Relaxed structures from a DFT study of these cases:
- a Si dangling bond (backed by three Si, a model of the Pb1 centre) with added S near the interface of SiO2 on Si(001)
- a Si dangling bond (backed by three Si, a model of the Pb1 centre) near the interface of SiO2 on Si(001)

They can include metastable forms and reference structures, such as a clean host or a free molecule. Learned potentials proposed many of the starting structures, and made any amorphous part.

A periodic cell (H5O86SSi166, charge +4, net moment 1 μB), relaxed in r2SCAN:
258
Lattice="12.1738 0 0 0 12.1738 0 -0.3008 0.1299 29.8115" pbc="T T T"
O 0.965 8.314 0.01
O 5.966 6.094 0.107
Si 9.609 11.293 0.059
O 3.779 1.504 0.219
Si 2.453 8.961 0.359
Si 2.243 0.978 0.503
O 10.634 10.123 0.46
Si 4.46 5.601 0.598
Si 7.473 6.596 0.636
Si 11.734 7.654 0.613
Si 5.249 2.074 0.657
Si 11.913 3.927 0.703
Si 7.457 10.449 0.743
O 10.088 0.368 0.942
Si 9.567 3.316 0.869
Si 2.315 11.005 1.666
Si 3.513 7.373 1.822
Si 5.92 0.139 1.882
Si 10.979 9.424 1.934
Si 1.095 2.458 1.955
Si 8.415 4.967 2.038
Si 12.116 5.861 2
Si 7.257 8.51 2.019
Si 4.787 3.822 2.089
Si 9.727 1.407 2.16
Si 0.552 10.408 3.178
Si 4.103 11.543 3.189
Si 7.855 0.582 3.284
Si 2.908 3.14 3.312
Si 1.777 6.645 3.255
Si 5.311 7.996 3.252
Si 9.114 9.064 3.341
Si 6.644 4.277 3.399
Si 10.257 5.54 3.385
Si 11.591 1.791 3.467
Si 3.527 1.223 4.588
Si 1.146 8.544 4.568
Si 4.752 9.789 4.649
Si 7.188 2.395 4.689
Si 10.875 3.673 4.709
Si 2.356 4.913 4.732
Si 5.996 6.162 4.656
Si 8.448 10.924 4.651
Si 12.124 12.103 4.727
Si 9.685 7.317 4.781
Si 1.764 0.6 6.034
Si 5.342 1.808 6.001
Si 9.04 3.019 6.028
Si 4.202 5.511 6.042
Si 11.543 7.958 6.034
Si 2.939 9.142 5.995
Si 6.601 10.355 6.005
Si 10.254 11.548 6.035
Si 0.519 4.302 6.058
Si 7.81 6.725 6.056
Si 9.66 1.214 7.394
Si 1.136 2.446 7.38
Si 4.788 3.652 7.374
Si 8.415 4.865 7.384
Si -0.07 6.126 7.41
Si 3.57 7.334 7.392
Si 7.206 8.546 7.411
Si 10.873 9.747 7.415
Si 2.358 10.956 7.394
Si 5.989 12.18 7.377
Si 7.816 0.624 8.735
Si 11.482 1.849 8.742
Si 2.965 3.058 8.735
Si 10.261 5.489 8.733
Si 6.603 4.256 8.754
Si 1.759 6.709 8.76
Si 5.393 7.923 8.773
Si 9.04 9.132 8.772
Si 0.521 10.386 8.758
Si 4.173 11.564 8.75
Si -0.082 0.044 10.113
Si 3.562 1.232 10.097
Si 7.23 2.446 10.115
Si 10.892 3.679 10.108
Si 2.377 4.878 10.11
Si 5.988 6.077 10.13
Si 9.626 7.282 10.119
Si 1.12 8.537 10.088
Si 4.782 9.753 10.117
Si 8.429 10.984 10.1
Si 2.938 9.126 11.449
Si 1.736 0.651 11.482
Si 5.388 1.836 11.452
Si 9.06 3.088 11.469
Si 0.57 4.258 11.473
Si 4.176 5.477 11.524
Si 7.816 6.665 11.514
Si 11.471 7.907 11.452
Si 6.602 10.387 11.469
Si 10.248 11.624 11.456
Si 10.821 9.756 12.746
Si 9.673 1.287 12.827
Si -0.03 6.091 12.799
Si 3.532 7.33 12.844
Si 7.177 8.535 12.783
Si 2.324 10.952 12.767
Si 5.99 12.215 12.831
Si 1.186 2.47 12.895
Si 4.803 3.625 12.857
Si 8.44 4.849 12.915
Si 8.986 9.199 14.13
Si 0.478 10.32 14.103
Si 4.124 11.544 14.144
Si 7.819 0.741 14.171
Si 11.491 1.899 14.218
Si 10.361 5.491 14.201
Si 5.369 7.969 14.189
Si 3.047 3 14.305
Si 6.583 4.211 14.298
Si 1.738 6.674 14.265
Si 9.724 7.396 15.411
Si 8.351 11.056 15.44
Si -0.121 12.151 15.425
Si 5.966 6.144 15.492
Si 1.034 8.529 15.539
Si 3.589 1.091 15.639
Si 10.933 3.704 15.649
Si 2.521 4.884 15.617
Si 4.761 9.778 15.552
Si 7.139 2.377 15.762
Si 7.948 6.59 16.684
Si 1.758 0.102 16.834
Si 6.426 10.933 16.814
Si 10.258 11.447 16.752
Si 8.892 3.542 16.915
Si 11.232 8.461 16.929
Si 2.808 9.34 16.854
Si 5.526 1.049 17.04
Si 0.688 4.335 16.965
O 8.296 5.06 17.112
Si 4.317 5.56 17.061
O 10.727 9.96 17.251
O 2.293 10.808 17.324
O 0.407 5.805 17.596
H 4.808 4.316 17.724
H 10.008 0.151 17.922
O 7.847 7.635 17.912
O 1.246 0.78 18.208
O 1.033 3.36 18.214
O 3.048 8.396 18.166
O 6.892 10.16 18.185
O 9.232 3.095 18.439
O 11.325 7.838 18.415
Si 4.137 7.295 18.694
Si 7.026 8.678 18.843
Si 11.713 6.335 18.866
O 5.529 8.085 18.939
O 10.379 5.447 18.955
Si 1.577 2.101 19.078
Si 4.592 1.352 19.249
O 3.189 2.202 19.228
Si 9.675 4.147 19.616
O 4.304 12.019 19.801
O 5.611 2.15 20.209
O 0.425 6.329 20.185
O 3.71 6.723 20.16
O 7.831 8.803 20.221
O 8.395 4.659 20.418
O 0.79 1.98 20.475
O 10.779 3.426 20.501
H 2.117 11.016 20.606
O 6.057 5.725 20.789
O 7.997 1.484 21.046
O 10.584 0.875 21.104
H 2.427 7.96 21.146
O 8.705 11.151 21.082
Si 3.45 11.39 21.07
Si 11.531 2.193 21.201
Si 4.705 6.358 21.421
Si 6.561 2.043 21.523
Si 7.267 4.941 21.522
Si 8.123 9.713 21.538
Si 9.102 0.444 21.615
Si 0.542 6.935 21.685
O 4.203 10.093 21.673
O 1.719 8.031 21.793
O 6.742 3.532 22.125
O 11.322 7.648 22.061
O 3.361 0.362 22.208
O 5.073 7.709 22.21
O 3.998 5.249 22.347
O 6.721 9.841 22.316
O 9.207 9.059 22.515
O 5.875 1.085 22.643
O 0.774 5.65 22.64
Si 5.238 9.272 22.593
O 11.754 2.637 22.735
O 7.782 5.873 22.741
O 9.016 0.53 23.229
Si 4.348 1.145 23.216
O 3.901 2.691 23.18
O 9.966 4.585 23.192
Si 10.395 8.252 23.223
Si 3.868 4.233 23.603
Si 8.956 5.674 23.838
Si 10.977 3.511 23.857
O 9.735 7.058 24.107
Si 1.059 5.29 24.181
O 11.279 9.169 24.231
O 4.988 9.451 24.193
O 2.45 4.502 24.318
O 11.285 0.245 24.438
Si 9.831 0.934 24.552
O 4.252 0.46 24.689
O 10.056 2.522 24.742
O -0.107 4.308 24.746
O 5.039 4.517 24.697
O 1.102 6.661 25.023
O 1.691 12.017 24.951
O 4.807 7.069 25.127
O 8.368 5.134 25.237
Si 5.431 8.523 25.447
O 7.057 8.513 25.628
Si 0.209 12.176 25.581
Si 3.079 0.121 25.748
O 9.034 0.413 25.842
Si 11.172 9.404 25.835
Si 4.941 5.639 25.855
O 9.579 9.451 26.126
O -0.254 10.779 26.301
O 0.295 1.342 26.543
Si 1.095 7.391 26.454
O 2.246 8.532 26.459
O 11.851 8.161 26.649
Si 8.065 9.284 26.633
O 2.901 1.413 26.729
Si 7.739 5.1 26.705
O 3.289 11.028 26.733
O 3.675 5.286 26.781
O 6.271 5.765 26.762
O 4.806 8.992 26.876
O 7.441 10.76 26.903
O 7.465 3.578 27.165
Si 3.301 9.49 27.208
Si 8.293 12.108 27.159
Si 1.537 1.957 27.415
O 1.73 3.575 27.609
O 1.367 6.24 27.593
O 8.734 5.893 27.731
O 7.322 1.06 27.765
Si 2.453 5.035 27.785
O 8.162 8.506 28.062
O 9.398 11.75 28.309
Si 7.302 2.545 28.371
Si 8.738 7.156 28.756
O 2.986 9.372 28.809
O 1.246 1.249 28.865
H -0.137 4.29 29.115
O 5.911 2.656 29.236
O 8.566 2.826 29.339
O 3.129 5.176 29.274
O 10.255 7.415 29.336
S 5.463 11.423 29.718

A periodic cell (H5O86SSi166, net moment 1 μB), relaxed in r2SCAN:
258
Lattice="12.1738 0 0 0 12.1738 0 -0.3008 0.1299 29.8115" pbc="T T T"
O 0.945 8.326 0.027
O 5.97 6.042 0.088
Si 5.409 1.042 0.2
Si 9.333 11.28 0.155
O 3.821 1.434 0.263
Si 2.46 8.912 0.396
Si 2.27 0.918 0.545
O 10.381 10.1 0.493
Si 4.492 5.499 0.625
Si 11.914 3.915 0.726
Si 7.443 6.624 0.661
Si 11.705 7.689 0.653
Si 7.077 10.704 0.76
Si 9.559 3.292 0.871
O 9.891 0.316 1.065
Si 2.35 10.966 1.675
Si 3.514 7.298 1.824
Si 1.121 2.438 1.95
Si 7.141 8.611 1.891
Si 10.888 9.451 1.936
Si 8.409 4.974 2.023
Si 12.086 5.871 1.991
Si 4.822 3.735 2.106
Si 6.159 0.13 2.193
Si 9.677 1.436 2.241
Si 5.302 8.009 3.244
Si 0.521 10.426 3.161
Si 4.151 11.557 3.214
Si 2.925 3.134 3.317
Si 1.754 6.636 3.264
Si 8.996 9.129 3.311
Si 6.647 4.29 3.414
Si 10.232 5.565 3.391
Si 11.594 1.809 3.468
Si 7.878 0.786 3.57
Si 1.119 8.555 4.545
Si 3.532 1.232 4.598
Si 5.988 6.19 4.647
Si 10.873 3.703 4.714
Si 2.361 4.918 4.729
Si 9.624 7.371 4.746
Si 4.739 9.791 4.661
Si 8.443 10.979 4.705
Si -0.046 12.12 4.728
Si 7.218 2.561 4.875
Si 1.767 0.623 6.045
Si 5.327 1.854 6.049
Si 4.197 5.535 6.044
Si 11.504 7.986 6.013
Si 2.914 9.153 5.995
Si 6.586 10.38 6.032
Si 9.085 3.119 6.139
Si 0.519 4.321 6.064
Si 7.794 6.753 6.071
Si 10.271 11.565 6.068
Si 5.98 0.034 7.398
Si 9.67 1.241 7.419
Si 1.131 2.469 7.391
Si 4.767 3.693 7.404
Si 12.09 6.156 7.399
Si 3.559 7.355 7.394
Si 7.201 8.573 7.427
Si 10.881 9.763 7.435
Si 2.35 10.972 7.398
Si 8.433 4.943 7.453
Si 7.82 0.649 8.75
Si 11.489 1.869 8.769
Si 2.947 3.091 8.759
Si 6.596 4.289 8.777
Si 10.273 5.55 8.78
Si 1.742 6.736 8.762
Si 5.382 7.948 8.781
Si 9.041 9.157 8.788
Si 0.528 10.4 8.778
Si 4.165 11.582 8.763
Si -0.079 0.061 10.136
Si 3.554 1.255 10.107
Si 7.228 2.471 10.128
Si 10.89 3.707 10.127
Si 2.36 4.91 10.129
Si 1.12 8.557 10.113
Si 4.779 9.774 10.132
Si 8.431 11.008 10.117
Si 5.98 6.106 10.151
Si 9.636 7.326 10.163
Si 1.742 0.668 11.5
Si 5.386 1.853 11.459
Si 9.055 3.114 11.484
Si 0.56 4.286 11.493
Si 4.16 5.506 11.535
Si 7.809 6.69 11.527
Si 11.477 7.941 11.483
Si 2.944 9.146 11.461
Si 6.605 10.403 11.476
Si 10.254 11.635 11.474
Si 5.99 0.056 12.842
Si 9.675 1.307 12.837
Si -0.039 6.111 12.83
Si 7.182 8.559 12.808
Si 10.828 9.78 12.791
Si 2.328 10.969 12.788
Si 1.181 2.49 12.909
Si 4.8 3.645 12.86
Si 8.439 4.874 12.936
Si 3.526 7.357 12.872
Si 8.986 9.205 14.139
Si 0.496 10.335 14.113
Si 4.138 11.558 14.149
Si 7.824 0.753 14.175
Si 11.491 1.908 14.229
Si 10.352 5.518 14.204
Si 5.367 7.987 14.185
Si 3.047 3.017 14.301
Si 6.57 4.231 14.293
Si 1.732 6.706 14.27
Si -0.104 12.163 15.442
Si 5.968 6.168 15.505
Si 9.718 7.408 15.454
Si 8.365 11.073 15.455
Si 3.59 1.107 15.644
Si 2.504 4.897 15.614
Si 1.045 8.554 15.581
Si 4.768 9.789 15.573
Si 10.92 3.717 15.653
Si 7.145 2.397 15.76
Si 7.937 6.593 16.66
Si 10.274 11.448 16.744
Si 1.775 0.113 16.826
Si 2.824 9.36 16.844
Si 6.438 10.933 16.798
Si 8.884 3.557 16.9
Si 0.683 4.331 16.937
Si 11.245 8.471 16.91
Si 5.539 1.054 17.014
Si 4.3 5.577 17.036
O 8.285 5.067 17.145
O 10.724 9.966 17.28
O 2.318 10.83 17.347
O 0.398 5.795 17.594
H 4.792 4.352 17.736
H 10.028 0.161 17.912
O 7.837 7.629 17.915
O 1.272 0.783 18.222
O 1.05 3.371 18.21
O 3.058 8.429 18.187
O 6.883 10.165 18.195
O 9.225 3.104 18.439
O 11.347 7.852 18.42
Si 4.134 7.303 18.674
Si 11.714 6.347 18.846
Si 7.022 8.676 18.826
O 10.373 5.47 18.984
O 5.529 8.079 18.978
Si 1.599 2.114 19.062
Si 4.615 1.355 19.215
O 3.211 2.21 19.251
Si 9.673 4.154 19.601
O 4.325 12.029 19.808
O 5.639 2.131 20.205
O 0.433 6.31 20.172
O 3.712 6.716 20.153
O 7.836 8.797 20.212
O 8.41 4.649 20.449
O 0.808 1.998 20.469
O 10.773 3.422 20.493
H 2.131 11.028 20.608
O 6.066 5.71 20.801
O 10.61 0.868 21.108
O 8.025 1.466 21.075
H 2.4 7.95 21.127
O 8.738 11.132 21.091
Si 3.469 11.396 21.06
Si 11.545 2.201 21.181
Si 4.708 6.355 21.404
Si 6.577 2.022 21.518
Si 7.271 4.923 21.535
Si 8.133 9.694 21.524
Si 9.135 0.424 21.624
Si 0.538 6.897 21.671
O 4.213 10.091 21.663
O 1.712 7.996 21.8
O 6.747 3.509 22.131
O 11.309 7.592 22.054
O 3.38 0.347 22.225
O 5.084 7.705 22.199
O 4.008 5.242 22.341
O 6.733 9.839 22.306
O 9.204 9.022 22.509
O 5.9 1.058 22.641
O 0.776 5.614 22.628
Si 5.248 9.268 22.579
O 11.764 2.645 22.718
O 7.767 5.84 22.776
O 9.068 0.482 23.243
Si 4.378 1.124 23.224
O 3.944 2.675 23.186
O 9.95 4.555 23.222
Si 10.39 8.21 23.216
Si 3.891 4.222 23.594
Si 10.985 3.488 23.858
Si 8.94 5.642 23.874
O 9.728 7.027 24.114
Si 1.072 5.259 24.169
O 11.296 9.127 24.202
O 4.997 9.452 24.178
O 2.459 4.463 24.294
O 11.405 0.255 24.357
Si 9.928 0.879 24.543
O 4.301 0.438 24.697
O 10.09 2.475 24.742
O -0.097 4.286 24.743
O 5.053 4.52 24.69
O 1.754 11.998 24.917
O 1.121 6.629 25.004
O 4.784 7.069 25.072
O 8.368 5.102 25.278
Si 5.44 8.508 25.425
Si 0.273 12.148 25.548
O 7.069 8.49 25.579
Si 4.938 5.658 25.838
Si 11.198 9.364 25.81
Si 3.125 12.246 25.752
O 9.274 0.279 25.867
O 9.609 9.383 26.097
O -0.224 10.749 26.238
Si 1.124 7.346 26.449
O 2.288 8.467 26.438
O 0.357 1.29 26.535
O 11.888 8.132 26.622
Si 8.081 9.265 26.593
O 6.27 5.858 26.721
O 7.494 10.765 26.75
O 3.278 10.948 26.693
O 2.953 1.346 26.753
Si 7.719 5.15 26.751
O 3.68 5.28 26.76
O 4.827 8.946 26.863
Si 8.353 12.084 27.119
Si 3.32 9.428 27.228
O 7.357 3.677 27.27
Si 1.586 1.904 27.441
O 7.411 1.147 27.486
O 1.777 3.527 27.577
O 1.374 6.183 27.572
O 8.733 5.944 27.735
Si 2.48 4.994 27.793
O 8.139 8.518 28.027
Si 7.313 2.498 28.349
O 9.275 11.753 28.402
Si 8.718 7.199 28.79
O 2.964 9.282 28.801
O 1.288 1.216 28.881
S 5.333 11.412 29.044
H -0.142 4.292 29.135
O 5.923 2.355 29.203
O 8.567 2.766 29.33
O 3.15 5.133 29.264
O 10.244 7.456 29.334

A periodic cell (H5O86SSi166, charge -1), relaxed in r2SCAN:
258
Lattice="12.1738 0 0 0 12.1738 0 -0.3008 0.1299 29.8115" pbc="T T T"
O 5.968 6.069 0.109
O 0.914 8.317 0.063
Si 9.29 11.239 0.146
O 3.794 1.488 0.252
Si 2.436 8.918 0.383
Si 2.28 0.931 0.545
O 10.386 10.101 0.509
Si 4.484 5.54 0.645
Si 5.326 1.865 0.712
Si 7.444 6.639 0.686
Si 11.679 7.684 0.683
Si 7.016 10.632 0.664
Si 11.914 3.912 0.753
Si 9.566 3.284 0.9
O 9.826 0.303 1.043
Si 2.374 10.973 1.647
Si 3.512 7.335 1.824
Si 7.175 8.624 1.926
Si 6.156 0.101 2.039
Si 1.117 2.428 1.964
Si 8.412 4.975 2.031
Si 12.085 5.869 2.012
Si 10.881 9.457 1.954
Si 4.848 3.716 2.062
Si 9.643 1.402 2.242
Si 0.537 10.431 3.145
Si 5.317 8.018 3.244
Si 4.184 11.57 3.166
Si 2.934 3.144 3.313
Si 1.761 6.646 3.267
Si 9.007 9.12 3.343
Si 6.643 4.305 3.42
Si 10.231 5.559 3.407
Si 7.814 0.753 3.531
Si 11.575 1.789 3.458
Si 1.124 8.564 4.542
Si 3.545 1.227 4.574
Si 5.987 6.197 4.649
Si 4.748 9.811 4.641
Si 10.869 3.686 4.712
Si 2.367 4.919 4.724
Si 8.441 10.985 4.7
Si -0.041 12.112 4.723
Si 7.217 2.545 4.849
Si 9.641 7.367 4.764
Si 1.778 0.622 6.028
Si 5.33 1.853 6.036
Si 4.2 5.536 6.047
Si 11.52 7.984 6.021
Si 2.927 9.162 5.982
Si 6.589 10.38 6.026
Si 9.075 3.108 6.128
Si 0.522 4.315 6.053
Si 7.796 6.752 6.071
Si 10.271 11.563 6.06
Si 5.982 0.034 7.39
Si 9.672 1.238 7.412
Si 1.139 2.465 7.38
Si 4.771 3.688 7.398
Si 8.434 4.936 7.446
Si -0.074 6.148 7.396
Si 3.563 7.361 7.388
Si 7.202 8.573 7.423
Si 10.883 9.764 7.431
Si 2.355 10.975 7.389
Si 7.822 0.646 8.744
Si 11.493 1.867 8.759
Si 2.951 3.088 8.754
Si 6.598 4.285 8.772
Si 10.277 5.545 8.771
Si 1.75 6.734 8.758
Si 5.385 7.946 8.778
Si 9.043 9.155 8.783
Si 0.532 10.401 8.771
Si 4.168 11.582 8.757
Si -0.076 0.061 10.13
Si 3.557 1.252 10.103
Si 7.231 2.467 10.123
Si 10.895 3.704 10.119
Si 2.366 4.908 10.124
Si 5.983 6.103 10.146
Si 1.123 8.556 10.106
Si 4.781 9.773 10.127
Si 8.433 11.006 10.112
Si 9.64 7.322 10.156
Si 1.744 0.666 11.496
Si 5.389 1.849 11.455
Si 9.06 3.11 11.477
Si 0.564 4.284 11.487
Si 4.165 5.502 11.532
Si 7.813 6.687 11.521
Si 11.48 7.938 11.477
Si 2.946 9.143 11.456
Si 6.608 10.401 11.472
Si 10.257 11.633 11.468
Si 9.678 1.303 12.833
Si -0.036 6.108 12.824
Si 7.185 8.555 12.802
Si 10.831 9.777 12.786
Si 2.33 10.965 12.783
Si 5.993 12.227 12.839
Si 1.183 2.488 12.905
Si 4.803 3.641 12.857
Si 8.443 4.87 12.929
Si 3.528 7.353 12.868
Si 8.988 9.202 14.134
Si 0.499 10.33 14.109
Si 4.139 11.554 14.146
Si 7.827 0.749 14.171
Si 11.494 1.904 14.225
Si 10.355 5.513 14.199
Si 5.37 7.983 14.18
Si 3.049 3.013 14.298
Si 6.574 4.226 14.287
Si 1.734 6.7 14.266
Si 9.72 7.404 15.448
Si -0.101 12.158 15.438
Si 5.972 6.163 15.498
Si 8.367 11.069 15.453
Si 3.59 1.103 15.641
Si 10.922 3.712 15.65
Si 2.503 4.891 15.613
Si 1.048 8.548 15.578
Si 4.771 9.784 15.569
Si 7.148 2.394 15.756
Si 7.94 6.589 16.655
Si 10.278 11.442 16.74
Si 1.777 0.106 16.823
Si 2.828 9.354 16.84
Si 6.439 10.928 16.796
Si 8.886 3.553 16.896
Si 0.682 4.322 16.939
Si 11.246 8.464 16.905
Si 5.539 1.053 17.011
Si 4.304 5.571 17.028
O 8.289 5.064 17.144
O 10.729 9.96 17.278
O 2.321 10.823 17.344
O 0.395 5.784 17.601
H 4.796 4.348 17.732
H 10.033 0.153 17.91
O 7.839 7.625 17.911
O 1.269 0.771 18.22
O 1.046 3.359 18.211
O 3.065 8.421 18.184
O 6.882 10.159 18.194
O 9.225 3.099 18.436
O 11.343 7.844 18.415
Si 4.14 7.294 18.669
Si 11.709 6.341 18.849
Si 7.025 8.671 18.825
O 10.368 5.465 18.991
O 5.533 8.07 18.978
Si 1.592 2.1 19.063
Si 4.614 1.349 19.211
O 3.204 2.198 19.251
Si 9.671 4.144 19.603
O 4.33 12.02 19.797
O 3.714 6.695 20.141
O 5.633 2.131 20.201
O 0.427 6.311 20.174
O 7.843 8.794 20.208
O 0.799 1.979 20.468
O 10.774 3.409 20.487
O 8.407 4.631 20.453
H 2.142 10.995 20.577
O 6.066 5.691 20.796
Si 3.471 11.379 21.044
O 10.595 0.861 21.123
O 8.011 1.46 21.082
H 2.418 7.907 21.121
O 8.728 11.132 21.095
Si 11.538 2.188 21.186
Si 4.708 6.338 21.398
Si 6.562 2.016 21.522
Si 7.27 4.912 21.541
Si 8.137 9.688 21.525
Si 9.119 0.42 21.642
Si 0.543 6.891 21.677
O 4.224 10.085 21.655
O 1.736 7.971 21.798
O 6.74 3.502 22.138
O 11.33 7.611 22.063
O 3.357 0.335 22.199
O 5.085 7.694 22.174
O 4.006 5.232 22.339
O 6.737 9.821 22.307
O 9.219 9.025 22.5
O 5.871 1.052 22.634
O 0.764 5.598 22.623
Si 5.25 9.251 22.575
O 11.758 2.636 22.72
O 7.768 5.837 22.773
Si 4.344 1.115 23.21
O 3.906 2.665 23.152
O 9.959 4.569 23.203
Si 10.403 8.223 23.224
O 9.038 0.479 23.258
Si 3.876 4.206 23.59
Si 10.973 3.487 23.852
Si 8.948 5.648 23.87
O 9.735 7.034 24.105
Si 1.058 5.251 24.17
O 11.298 9.142 24.214
O 4.992 9.416 24.168
O 2.449 4.464 24.29
O 11.336 0.256 24.419
Si 9.864 0.897 24.58
O 4.259 0.432 24.677
O 10.05 2.497 24.725
O -0.105 4.271 24.742
O 5.042 4.466 24.688
O 1.71 12.006 24.929
O 1.083 6.625 24.993
O 4.839 7.012 25.033
O 8.385 5.11 25.274
Si 5.442 8.467 25.414
O 7.069 8.473 25.577
Si 0.239 12.162 25.583
Si 4.951 5.615 25.833
Si 11.186 9.374 25.828
Si 3.096 12.24 25.753
O 9.15 0.373 25.898
O 9.594 9.392 26.086
O -0.245 10.758 26.271
Si 1.124 7.359 26.433
O 2.284 8.475 26.357
O 0.335 1.313 26.554
O 11.882 8.136 26.626
Si 8.066 9.264 26.598
O 2.929 1.349 26.739
O 3.678 5.274 26.746
O 6.275 5.781 26.73
O 7.466 10.757 26.735
O 3.277 10.93 26.661
Si 7.742 5.109 26.754
O 4.797 8.875 26.834
O 7.439 3.607 27.223
Si 3.313 9.411 27.207
Si 8.282 12.083 27.168
Si 1.581 1.913 27.454
O 7.321 1.097 27.643
O 1.781 3.538 27.588
O 1.387 6.198 27.557
O 8.728 5.922 27.75
Si 2.486 5.006 27.797
O 8.149 8.501 28.019
Si 7.304 2.515 28.399
O 9.27 11.709 28.388
O 2.841 9.205 28.735
Si 8.708 7.186 28.801
O 1.281 1.216 28.886
S 5.199 11.08 29.134
H -0.149 4.293 29.159
O 5.93 2.567 29.262
O 8.591 2.789 29.34
O 3.162 5.159 29.262
O 10.231 7.44 29.354
